Relaxed crystal structures

ThGeI6 (P-31c), relaxed in r2SCAN+rVV10:
{"group": "P-31c", "cell": {"a": 7.411, "c": 13.718}, "sites": [["Th", "2b", 0, 0, 0], ["Ge", "2c", "1/3", "2/3", 0.25], ["I", "12i", -0.0057, 0.3381, 0.1272]]}

CsNbI6 (C2/c), relaxed in r2SCAN+rVV10:
{"group": "C2/c", "cell": {"a": 13.526, "b": 7.053, "c": 13.736, "beta": 101.41}, "sites": [["Cs", "4e", 0, 0.4158, 0.25], ["Nb", "4c", 0.25, 0.25, 0], ["I", "8f", 0.2125, 0.0878, 0.1727], ["I", "8f", 0.3538, -0.0719, -0.0344], ["I", "8f", 0.4273, 0.4064, 0.1052]]}

CsSbI6 (C2/c), relaxed in r2SCAN+rVV10:
{"group": "C2/c", "cell": {"a": 14.708, "b": 7.264, "c": 12.823, "beta": 94.75}, "sites": [["Cs", "4e", 0, 0.4402, 0.25], ["Sb", "4c", 0.25, 0.25, 0], ["I", "8f", 0.186, 0.0905, 0.1833], ["I", "8f", 0.3585, -0.0787, -0.0258], ["I", "8f", 0.4111, 0.4129, 0.1234]]}

CuNbI6 (P1), relaxed in r2SCAN+rVV10:
{"group": "P1", "cell": {"a": 7.052, "b": 7.042, "c": 6.982, "alpha": 99, "beta": 68.91, "gamma": 120.04}, "sites": [["Nb", "1a", 0, 0, 0], ["Cu", "1a", 0.5449, 0.3299, 0.3713], ["I", "1a", 0.2304, -0.0062, 0.2651], ["I", "1a", -0.2356, 0.0202, -0.2103], ["I", "1a", -0.068, 0.331, 0.2716], ["I", "1a", 0.0813, -0.3135, -0.2133], ["I", "1a", -0.4102, -0.3047, 0.2839], ["I", "1a", 0.418, 0.3407, -0.2215]]}

ZrI3 (Pmmn), relaxed in r2SCAN+rVV10:
{"group": "Pmmn", "origin": 2, "cell": {"a": 12.665, "b": 6.625, "c": 7.317}, "sites": [["Zr", "4e", 0.25, 0.0172, 0.2533], ["I", "2a", 0.25, 0.25, 0.5856], ["I", "4f", 0.4163, 0.25, 0.0866], ["I", "2b", 0.25, 0.75, -0.0693], ["I", "4f", 0.4114, 0.75, 0.414]]}

HfZrI6 (Pmm2), relaxed in r2SCAN+rVV10:
{"group": "Pmm2", "cell": {"a": 12.66, "b": 6.552, "c": 7.314}, "sites": [["Zr", "2g", 0, 0.2352, 0.2533], ["Hf", "2h", 0.5, 0.2641, 0.7475], ["I", "1a", 0, 0, 0.5865], ["I", "2e", 0.1666, 0, 0.0857], ["I", "1b", 0, 0.5, -0.0719], ["I", "2f", 0.1626, 0.5, 0.4159], ["I", "1d", 0.5, 0.5, 0.4183], ["I", "2f", 0.3355, 0.5, 0.9127], ["I", "1c", 0.5, 0, 0.0683], ["I", "2e", 0.3397, 0, 0.5877]]}

HfZrI6 (Pmn21), relaxed in r2SCAN+rVV10:
{"group": "Pmn2_1", "cell": {"a": 12.657, "b": 7.313, "c": 6.576}, "sites": [["Zr", "2a", 0, 0.2533, 0.235], ["Hf", "2a", 0, 0.2534, -0.232], ["I", "2a", 0, 0.5848, -0.0015], ["I", "4b", 0.1659, 0.0871, -0.002], ["I", "2a", 0, -0.0684, 0.505], ["I", "4b", 0.161, 0.4137, 0.5055]]}

HfZrI6 (P-62m), relaxed in r2SCAN+rVV10:
{"group": "P-62m", "cell": {"a": 7.314, "c": 13.117}, "sites": [["Zr", "2e", 0, 0, 0.1182], ["Hf", "2e", 0, 0, 0.3831], ["I", "3f", 0.3329, 0, 0], ["I", "3g", 0.3302, 0, 0.5], ["I", "6i", 0.6777, 0, 0.2523]]}

HfZrI6 (P31m), relaxed in r2SCAN+rVV10:
{"group": "P31m", "cell": {"a": 7.316, "c": 6.563}, "sites": [["Zr", "1a", 0, 0, 0.2353], ["Hf", "1a", 0, 0, -0.2346], ["I", "3c", 0.3315, 0, -0.0028], ["I", "3c", 0.6779, 0, 0.504]]}
